Relaxed structures from a DFT study of these cases:
- solid Sn(C17H31N2)Cl (C17H31N2 has SMILES CCCCC(=NC1CCCCC1)[N-]C1CCCCC1); molecular crystal, 2 formula units per primitive cell
- gaseous Sn(C17H31N2)Cl (C17H31N2 has SMILES CCCCC(=NC1CCCCC1)[N-]C1CCCCC1); 2 formula units per primitive cell

They can include metastable forms, forms that only their symmetry keeps from distorting, and reference structures, such as a clean host or a free molecule. Many lattices were held, and may come from another functional.

The crystal (Sn(C17H31N2)Cl), relaxed in rev-vdW-DF2 with the lattice free:
{"group": "Cmc2_1", "cell": {"a": 17.177, "b": 12.282, "c": 8.75}, "sites": [["C", "4a", 0, 0.0407, 0.269], ["C", "4a", 0, 0.0772, 0.7148], ["C", "4a", 0, 0.1208, 0.1351], ["C", "4a", 0, 0.2405, 0.1868], ["C", "4a", 0, 0.3212, 0.0569], ["C", "8b", 0.1443, 0.3372, 0.0289], ["C", "8b", 0.178, 0.2526, 0.9173], ["C", "8b", 0.188, 0.1647, 0.4425], ["C", "8b", 0.1927, 0.4422, 0.0227], ["C", "8b", 0.2204, 0.0779, 0.551], ["C", "8b", 0.236, 0.2695, 0.4504], ["Cl", "4a", 0, 0.346, 0.6113], ["H", "4a", 0, 0.1357, 0.8099], ["H", "8b", 0.0512, 0.2558, 0.2599], ["H", "8b", 0.0514, 0.0562, 0.3419], ["H", "8b", 0.0514, 0.1051, 0.0623], ["H", "8b", 0.0516, 0.0951, 0.6443], ["H", "8b", 0.1267, 0.1826, 0.4703], ["H", "8b", 0.1433, 0.1769, 0.9233], ["H", "8b", 0.1485, 0.3033, 0.1464], ["H", "8b", 0.1689, 0.4981, 0.6048], ["H", "8b", 0.1705, 0.2845, 0.7998], ["H", "8b", 0.1849, 0.4784, 0.9074], ["H", "8b", 0.1878, 0.0008, 0.5385], ["H", "8b", 0.1892, 0.1328, 0.3238], ["H", "8b", 0.2116, 0.1049, 0.6704], ["H", "8b", 0.2127, 0.3306, 0.3701], ["H", "8b", 0.23, 0.3056, 0.5658], ["N", "8b", 0.0642, 0.3624, 0.9929], ["Sn", "4a", 0, 0.4777, 0.8396]]}

A free molecule (17 C, 1 Cl, 31 H, 2 N and 1 Sn atoms), relaxed in rev-vdW-DF2:
52
pbc="F F F"
H 3.279 -2.058 -3.977
H 1.564 -2.48 -3.764
H 2.754 -2.958 -2.535
H 1.805 0.693 -0.2
H 0.62 1.169 -1.424
H 3.166 -0.519 -1.992
H 1.982 -0.043 -3.214
H 1.361 -1.741 -0.722
H 0.18 -1.266 -1.941
H 2.312 -0.457 5.38
H 3.958 -1.009 5.027
H -4.917 2.447 -2.082
H -4.62 2.437 -3.829
H 2.256 -2.813 4.573
H 3.133 -2.357 3.106
H 3.538 1.299 4.108
H 3.907 0.141 2.821
H -5.024 0.113 -2.943
H -3.41 0.272 -3.649
H -2.979 3.917 -2.62
H -2.166 2.581 -3.449
H 0.682 -2.535 2.622
H 0.328 -1.373 3.913
H 1.953 1.562 2.169
H 1.086 1.081 3.637
H -3.276 -0.945 -1.464
H -4.09 0.402 -0.648
H -1.247 2.848 -1.136
H -2.871 2.671 -0.448
H 1.969 -0.811 1.396
H -1.386 0.536 -2.068
Cl -2.453 -2.572 1.375
C -0.228 0.222 0.307
N -0.035 -0.199 1.558
N -1.52 0.397 0.025
Sn -2.216 -0.234 2.056
C 2.473 -2.154 -3.234
C 0.878 0.376 -0.704
C 2.234 -0.841 -2.491
C 1.119 -0.948 -1.453
C 2.99 -0.761 4.561
C -4.198 2.126 -2.86
C 2.406 -1.989 3.856
C 3.152 0.408 3.585
C -4.047 0.603 -2.806
C -2.855 2.822 -2.616
C 1.086 -1.659 3.156
C 1.827 0.737 2.891
C -3.413 0.148 -1.489
C -2.228 2.366 -1.295
C 1.243 -0.492 2.173
C -2.065 0.838 -1.242

A free molecule (17 C, 1 Cl, 31 H, 2 N and 1 Sn atoms), relaxed in rev-vdW-DF2:
52
pbc="F F F"
H -3.348 -0.131 -3.114
H -2.908 1.587 -3.268
H -3.593 0.974 -1.744
H 1.22 1.114 -1.53
H 0.864 2.187 -0.173
H -1.557 -0.463 -1.391
H -0.86 0.129 -2.909
H -1.579 1.911 -0.513
H -0.802 2.462 -2.001
H 3.741 -3.96 -2.091
H 3.801 -3.625 -3.83
H -2.308 1.634 5.033
H -2.595 3.376 4.88
H 1.544 -4.503 -3.133
H 1.429 -2.869 -3.801
H 4.83 -1.755 -2.491
H 3.423 -1.201 -3.41
H -3.9 2.065 3.168
H -2.744 3.166 2.403
H -0.146 2.865 5.174
H -0.467 3.653 3.623
H 0.055 -3.041 -1.716
H 1.474 -3.597 -0.81
H 3.33 -0.309 -1.076
H 3.436 -1.952 -0.419
H -2.654 0.906 1.311
H -2.322 0.146 2.869
H 1.089 1.726 3.293
H -0.075 0.629 4.061
H 1.167 -0.882 -2.178
H -0.526 2.203 1.478
Cl -1.961 -2.601 0.873
C 0.47 0.119 0.215
N 0.908 -1.101 -0.104
N -0.064 0.155 1.437
Sn 0.233 -2.032 1.81
C -2.916 0.727 -2.579
C 0.499 1.303 -0.721
C -1.513 0.413 -2.063
C -0.893 1.598 -1.319
C 3.341 -3.298 -2.882
C -2.141 2.507 4.375
C 1.819 -3.452 -2.945
C 3.735 -1.851 -2.57
C -2.823 2.254 3.027
C -0.635 2.722 4.196
C 1.152 -2.959 -1.658
C 3.069 -1.362 -1.28
C -2.177 1.078 2.29
C 0.011 1.549 3.452
C 1.539 -1.509 -1.342
C -0.667 1.294 2.097
